Relaxed structures: Fm-3m NaCl(110) on Pnma YF3(010)

4 cells of NaCl(110) on 3 of YF3(010), with [1-10] along [101]; the film is strained by −0.6% and −4.3% in the plane and +2.1% along its normal. The learned potential PET-MAD placed the film on the substrate, for up to three pairs of terminations. DFT then relaxed up to 6 Å on each side of the interface, with the rest of the substrate held and the rest of the film rigid, and the same atoms of each slab alone.

The interface (40 Cl, 108 F, 40 Na and 36 Y atoms), relaxed in r2SCAN+rVV10:
224
Lattice="4.3396 6.3697 0 -8.6792 6.3697 0 0 0 53.76" pbc="T T F"
F -0.599 1.006 6.996
F -1.571 4.191 6.996
F 2.769 4.191 6.996
F -4.939 7.376 6.996
F -0.599 7.376 6.996
F -1.571 10.561 6.996
F -3.891 3.318 8.221
F 0.448 3.318 8.221
F -6.954 6.501 8.221
F -2.614 6.501 8.221
F 1.725 6.501 8.221
F -3.891 9.688 8.221
Y -1.828 2.375 8.265
Y -4.68 5.559 8.264
Y -0.341 5.559 8.264
Y -6.168 8.745 8.265
Y -1.828 8.745 8.265
Y -4.68 11.929 8.264
F -0.55 1.052 9.581
F -1.62 4.237 9.582
F 2.72 4.237 9.582
F -4.889 7.422 9.581
F -0.55 7.422 9.581
F -1.62 10.607 9.582
F -2.689 2.14 10.415
F -3.819 5.327 10.415
F 0.52 5.327 10.415
F -7.028 8.51 10.415
F -2.689 8.51 10.415
F -3.819 11.697 10.415
Y 0.273 0.836 11.708
F -0.369 3.051 11.716
Y -2.446 4.021 11.708
Y 1.893 4.021 11.708
F -6.138 6.234 11.717
F -1.799 6.234 11.717
F 2.541 6.234 11.717
Y -4.067 7.206 11.708
Y 0.272 7.206 11.708
F -4.709 9.421 11.716
F -0.369 9.421 11.716
Y -2.447 10.391 11.708
F -2.68 2.127 12.996
F -3.829 5.311 12.996
F 0.511 5.311 12.996
F -7.02 8.496 12.996
F -2.68 8.496 12.996
F -3.829 11.681 12.996
F -0.511 1.058 13.858
F -1.659 4.243 13.858
F 2.68 4.243 13.858
F -4.85 7.428 13.858
F -0.511 7.428 13.858
F -1.659 10.613 13.858
Y -1.898 2.351 15.136
F -3.97 3.319 15.136
F 0.369 3.319 15.136
Y -4.611 5.535 15.136
Y -0.272 5.535 15.136
F -6.879 6.504 15.136
F -2.539 6.504 15.136
F 1.801 6.504 15.136
Y -6.238 8.72 15.136
Y -1.898 8.72 15.136
F -3.97 9.689 15.136
Y -4.611 11.905 15.136
F -0.511 1.058 16.413
F -1.659 4.243 16.413
F 2.68 4.243 16.413
F -4.85 7.428 16.413
F -0.511 7.428 16.413
F -1.659 10.613 16.413
F -2.68 2.127 17.276
F -3.829 5.311 17.276
F 0.511 5.311 17.276
F -7.02 8.496 17.276
F -2.68 8.496 17.276
F -3.829 11.681 17.276
Y 0.272 0.834 18.553
F -0.369 3.051 18.553
Y -2.441 4.019 18.553
Y 1.898 4.019 18.553
F -6.14 6.235 18.553
F -1.801 6.235 18.553
F 2.539 6.235 18.553
Y -4.068 7.204 18.553
Y 0.272 7.204 18.553
F -4.709 9.42 18.553
F -0.369 9.42 18.553
Y -2.441 10.389 18.553
F -2.68 2.127 19.831
F -3.829 5.311 19.831
F 0.511 5.311 19.831
F -7.02 8.496 19.831
F -2.68 8.496 19.831
F -3.829 11.681 19.831
F -0.511 1.058 20.693
F -1.659 4.243 20.693
F 2.68 4.243 20.693
F -4.85 7.428 20.693
F -0.511 7.428 20.693
F -1.659 10.613 20.693
F 0.36 3.317 21.945
Y -4.63 5.542 21.944
Y -1.879 2.344 21.969
F -3.955 3.324 21.969
Y -0.26 5.528 21.975
F -6.894 6.514 21.977
F -2.533 6.503 21.966
F 1.794 6.51 21.967
Y -6.254 8.741 22.001
Y -1.888 8.716 21.95
F -3.966 9.698 21.986
Y -4.625 11.909 22.006
F -4.878 7.425 23.248
F -0.483 7.418 23.237
F -1.671 10.602 23.226
F -0.554 1.037 23.31
F -1.604 4.216 23.283
F 2.67 4.251 23.277
F -3.783 5.299 24.021
F -2.682 2.144 24.117
F 0.558 5.299 24.145
F -7.131 8.538 24.118
F -2.692 8.469 24.069
F -3.814 11.72 24.159
Y -4.039 7.184 25.328
F -4.772 9.487 25.315
Y -2.481 10.343 25.34
Y -2.494 4.034 25.363
F -6.031 6.149 25.367
F -1.756 6.295 25.353
Y 0.316 7.197 25.356
F -0.452 9.388 25.379
Y 0.329 0.79 25.542
F -0.394 3.058 25.65
Y 1.849 3.974 25.553
F 2.592 6.2 25.562
F -3.742 5.382 26.54
F -6.789 8.32 26.554
F -2.807 2.226 26.683
F 0.397 5.461 26.701
F -2.971 8.616 26.68
F -3.54 11.621 26.774
Cl -0.312 1.074 28.471
Cl 2.391 4.075 28.47
Na -4.074 8.756 28.728
Cl -4.896 3.861 28.773
Na -6.883 5.68 28.776
Na -2.626 2.42 28.878
Na 0.021 5.398 28.883
Cl -2.155 6.859 28.887
Na 0.989 2.429 30.545
Na -3.523 5.431 30.635
Na 3.146 5.637 30.634
Cl -5.57 7.205 30.592
Cl -1.257 3.88 30.725
Cl 0.937 7.095 30.79
Na -1.318 8.629 30.768
Cl -3.443 10.374 30.786
Cl -0.122 0.791 32.665
Cl -4.514 3.917 32.723
Cl 1.989 3.971 32.657
Na -0.211 5.522 32.734
Na -6.645 5.564 32.714
Cl -2.396 7.096 32.742
Na -4.537 8.732 32.714
Na -2.322 2.336 32.751
Na 0.908 2.35 34.718
Cl -1.262 3.942 34.718
Na -3.432 5.535 34.718
Na 3.078 5.535 34.718
Cl -5.602 7.127 34.718
Cl 0.908 7.127 34.718
Na -1.262 8.719 34.718
Cl -3.432 10.312 34.718
Cl -0.177 0.757 36.721
Na -2.347 2.35 36.721
Cl -4.517 3.942 36.721
Cl 1.993 3.942 36.721
Na -6.686 5.535 36.721
Na -0.177 5.535 36.721
Cl -2.347 7.127 36.721
Na -4.517 8.719 36.721
Na 0.908 2.35 38.725
Cl -1.262 3.942 38.725
Na -3.432 5.535 38.725
Na 3.078 5.535 38.725
Cl -5.602 7.127 38.725
Cl 0.908 7.127 38.725
Na -1.262 8.719 38.725
Cl -3.432 10.312 38.725
Cl -0.177 0.757 40.728
Na -2.347 2.35 40.728
Cl -4.517 3.942 40.728
Cl 1.993 3.942 40.728
Na -6.686 5.535 40.728
Na -0.177 5.535 40.728
Cl -2.347 7.127 40.728
Na -4.517 8.719 40.728
Na 0.909 2.349 42.697
Na -3.43 5.533 42.697
Na 3.079 5.533 42.697
Na -1.26 8.718 42.697
Cl -1.259 3.943 42.751
Cl -5.598 7.128 42.751
Cl 0.911 7.128 42.751
Cl -3.429 10.312 42.751
Cl -0.173 0.757 44.696
Cl -4.512 3.942 44.696
Cl 1.997 3.941 44.696
Cl -2.342 7.126 44.696
Na -2.34 2.353 44.809
Na -6.68 5.537 44.809
Na -0.171 5.537 44.809
Na -4.51 8.722 44.809
Na 0.91 2.347 46.561
Na -3.429 5.532 46.561
Na 3.08 5.532 46.561
Na -1.259 8.717 46.561
Cl -1.254 3.943 46.775
Cl -5.593 7.128 46.775
Cl 0.916 7.128 46.775
Cl -3.424 10.312 46.775

The strained slab of Fm-3m NaCl(110) alone (40 Cl and 40 Na atoms), relaxed in r2SCAN+rVV10:
80
Lattice="4.3396 6.3697 0 -8.6792 6.3697 0 0 0 32" pbc="T T F"
Cl -0.179 0.754 6.949
Cl -4.519 3.939 6.949
Cl 1.99 3.939 6.949
Cl -2.349 7.123 6.949
Na -2.352 2.346 7.161
Na -6.692 5.531 7.161
Na -0.182 5.531 7.161
Na -4.522 8.716 7.161
Na 0.904 2.347 8.913
Na -3.436 5.532 8.913
Na 3.073 5.532 8.913
Na -1.266 8.717 8.913
Cl -1.266 3.94 9.026
Cl -5.605 7.125 9.026
Cl 0.904 7.125 9.026
Cl -3.436 10.31 9.026
Cl -0.183 0.755 10.974
Na -2.353 2.348 11.023
Cl -4.522 3.94 10.974
Cl 1.987 3.94 10.974
Na -6.692 5.533 11.023
Na -0.183 5.533 11.023
Cl -2.353 7.125 10.974
Na -4.522 8.718 11.023
Na 0.9 2.348 12.994
Cl -1.27 3.94 12.994
Na -3.439 5.533 12.994
Na 3.07 5.533 12.994
Cl -5.609 7.125 12.994
Cl 0.9 7.125 12.994
Na -1.269 8.718 12.994
Cl -3.439 10.31 12.994
Cl -0.185 0.755 14.998
Na -2.354 2.348 14.998
Cl -4.524 3.94 14.998
Cl 1.985 3.94 14.998
Na -6.694 5.533 14.998
Na -0.185 5.533 14.998
Cl -2.354 7.125 14.998
Na -4.524 8.718 14.998
Na 0.9 2.348 17.001
Cl -1.27 3.94 17.001
Na -3.439 5.533 17.001
Na 3.07 5.533 17.001
Cl -5.609 7.125 17.001
Cl 0.9 7.125 17.001
Na -1.269 8.718 17.001
Cl -3.439 10.31 17.001
Cl -0.185 0.755 19.005
Na -2.354 2.348 19.005
Cl -4.524 3.94 19.005
Cl 1.985 3.94 19.005
Na -6.694 5.533 19.005
Na -0.185 5.533 19.005
Cl -2.354 7.125 19.005
Na -4.524 8.718 19.005
Na 0.902 2.347 20.973
Cl -1.266 3.941 21.027
Na -3.438 5.532 20.973
Na 3.072 5.532 20.973
Cl -5.606 7.126 21.027
Cl 0.903 7.126 21.027
Na -1.268 8.717 20.973
Cl -3.436 10.311 21.027
Cl -0.18 0.755 22.973
Cl -4.52 3.94 22.973
Cl 1.99 3.94 22.973
Cl -2.35 7.125 22.973
Na -2.348 2.351 23.086
Na -6.687 5.536 23.086
Na -0.178 5.536 23.086
Na -4.518 8.72 23.086
Na 0.903 2.345 24.837
Na -3.437 5.53 24.837
Na 3.073 5.53 24.837
Na -1.267 8.715 24.837
Cl -1.261 3.941 25.051
Cl -5.601 7.126 25.051
Cl 0.909 7.126 25.051
Cl -3.431 10.311 25.051
